Relaxed point defects in ScCoSi (P-62m)

Each is one defect in a periodic cell, named by the atoms that it adds and removes. Nearby atoms may have rearranged, and its site needn't be the most stable one. Unless it was free, the lattice is the bulk crystal's, which may come from another functional.

One Sc vacancy (Co18Sc17Si18, net moment 5.7 μB), relaxed in r2SCAN:
53
Lattice="-3.2487 5.627 -7.2861 -3.2557 -5.631 -7.2861 -3.2487 5.627 14.5722" pbc="T T T"
Co -4.924 -0.004 -10.947
Sc -5.171 2.366 -9.175
Co -4.948 0.003 -7.363
Si -3.287 1.893 -7.287
Si -6.48 3.743 -7.293
Co -4.036 4.26 -7.29
Si -3.458 -1.939 -7.135
Sc -2.73 -0.001 -5.47
Sc -5.208 2.251 -5.462
Si -3.252 5.633 -5.475
Si -3.469 -1.916 -3.794
Co -4.04 4.258 -3.661
Co -4.945 0.002 -3.556
Si -3.278 1.871 -3.632
Si -6.487 3.724 -3.644
Co -4.034 6.987 -3.629
Sc -1.909 3.307 -1.857
Si -3.254 5.636 -1.856
Sc -5.968 5.657 -1.889
Sc -2.719 -0.004 -1.817
Sc -5.114 2.343 -1.759
Co -4.034 4.282 -0.077
Co -4.918 0.007 0.027
Co -0.781 1.352 -0.045
Si -6.5 3.789 -0.001
Co -8.176 5.621 -0.004
Co -4.018 6.96 0.042
Si -6.506 7.479 -0.007
Si -3.096 2.021 0.151
Sc -2.703 -0.01 1.827
Sc -5.139 2.36 1.816
Si -3.094 5.359 1.828
Sc -5.851 5.632 1.824
Sc -5.151 8.921 1.818
Si -3.111 2.042 3.492
Co -4.921 0.002 3.626
Co -4.016 6.956 3.608
Si -6.486 7.476 3.642
Si -6.486 3.77 3.654
Co -4.034 4.28 3.73
Sc -5.142 2.349 5.469
Sc -1.912 3.311 5.509
Sc -5.976 5.596 5.527
Si -3.261 5.648 5.507
Sc -5.142 8.907 5.462
Co -4.052 4.259 7.313
Co -4.04 6.998 7.307
Sc -5.144 2.332 9.113
Si -3.257 5.641 9.11
Sc -5.154 8.926 9.114
Co -4.046 4.259 10.912
Co -4.037 6.991 10.926
Si -3.243 5.618 12.738

One Co vacancy (Co17Sc18Si18, net moment 8.1 μB), relaxed in r2SCAN:
53
Lattice="-3.2487 5.627 -7.2861 -3.2557 -5.631 -7.2861 -3.2487 5.627 14.5722" pbc="T T T"
Co -4.912 -0.018 -10.882
Sc -5.148 2.34 -9.1
Co -4.918 0.005 -7.289
Co -3.996 4.292 -7.287
Sc -5.144 2.335 -5.467
Sc -2.704 0.019 -5.435
Si -3.237 5.607 -5.38
Co -4.922 -0.015 -3.652
Si -6.505 3.757 -3.654
Si -3.271 -1.889 -3.639
Si -3.239 1.895 -3.631
Co -4.032 4.241 -3.595
Co -4.024 6.969 -3.632
Sc -2.712 0.004 -1.832
Sc -5.18 2.334 -1.843
Sc -1.866 3.232 -1.754
Sc -5.957 5.624 -1.814
Si -3.237 5.606 -1.811
Si -3.238 -1.848 0.004
Co -4.96 -0.018 0.009
Si -3.369 1.87 0.002
Si -6.499 3.742 0
Co -4.05 4.258 -0.003
Co -8.223 5.603 -0.001
Co -4.026 6.974 0.019
Sc -2.695 0.013 1.829
Sc -1.86 3.221 1.765
Sc -5.955 5.618 1.819
Si -3.224 5.584 1.815
Sc -5.151 8.921 1.809
Sc -5.169 2.347 1.851
Co -4.911 -0.006 3.613
Si -3.233 1.885 3.647
Co -4.03 4.25 3.634
Co -4.028 6.976 3.622
Si -6.506 7.508 3.632
Si -6.526 3.749 3.655
Sc -5.936 5.649 5.443
Si -3.234 5.601 5.445
Sc -5.152 2.346 5.455
Sc -1.89 3.274 5.486
Sc -5.151 8.921 5.462
Si -3.285 1.876 7.29
Si -6.439 3.849 7.288
Co -4.008 4.283 7.295
Co -4.024 6.97 7.269
Si -6.496 7.495 7.286
Sc -5.168 2.337 9.115
Si -3.252 5.632 9.127
Sc -5.145 8.912 9.101
Co -4.043 4.246 10.899
Co -4.029 6.979 10.941
Si -3.245 5.62 12.679

One Si vacancy (Co18Sc18Si17, net moment 6.5 μB), relaxed in r2SCAN:
53
Lattice="-3.2487 5.627 -7.2861 -3.2557 -5.631 -7.2861 -3.2487 5.627 14.5722" pbc="T T T"
Co -4.933 -0.006 -10.922
Sc -5.158 2.338 -9.115
Sc -5.113 -2.334 -9.005
Co -4.966 0.101 -7.279
Si -6.498 3.736 -7.285
Co -4.034 4.202 -7.28
Sc -5.12 -2.335 -5.557
Sc -2.699 -0.018 -5.524
Sc -5.141 2.327 -5.454
Si -3.246 5.593 -5.467
Si -3.254 -1.883 -3.714
Co -4.925 -0.005 -3.671
Co -4.041 6.98 -3.657
Si -3.216 1.875 -3.63
Si -6.503 3.743 -3.642
Co -4.02 4.252 -3.632
Sc -5.142 -2.333 -1.832
Si -6.489 0 -1.835
Sc -2.713 -0.025 -1.828
Sc -5.136 2.342 -1.831
Sc -5.959 5.624 -1.832
Si -3.252 5.625 -1.814
Co -4.903 0.011 0.006
Co -0.85 1.244 0.005
Si -3.272 1.861 0.003
Si -6.504 3.746 0
Co -4.02 4.257 -0.008
Co -8.187 5.624 -0.011
Co -4.077 6.998 0.005
Si -6.481 7.489 -0.002
Si -6.49 0.011 1.837
Sc -2.708 -0.006 1.832
Sc -5.147 2.358 1.837
Sc -8.383 3.278 1.838
Sc -5.969 5.606 1.832
Si -3.263 5.619 1.816
Sc -5.152 8.92 1.827
Si -3.259 1.907 3.644
Co -4.044 6.98 3.644
Si -6.53 7.489 3.631
Co -4.931 0.002 3.666
Si -6.504 3.746 3.715
Co -4.031 4.261 3.653
Sc -5.148 8.904 5.449
Sc -5.951 5.61 5.524
Sc -5.184 2.342 5.553
Co -3.928 4.275 7.293
Co -4.034 6.97 7.279
Si -6.489 7.522 7.287
Sc -5.19 2.341 9.013
Co -4.034 4.251 10.91
Co -4.035 6.982 10.942
Si -3.259 5.596 12.752
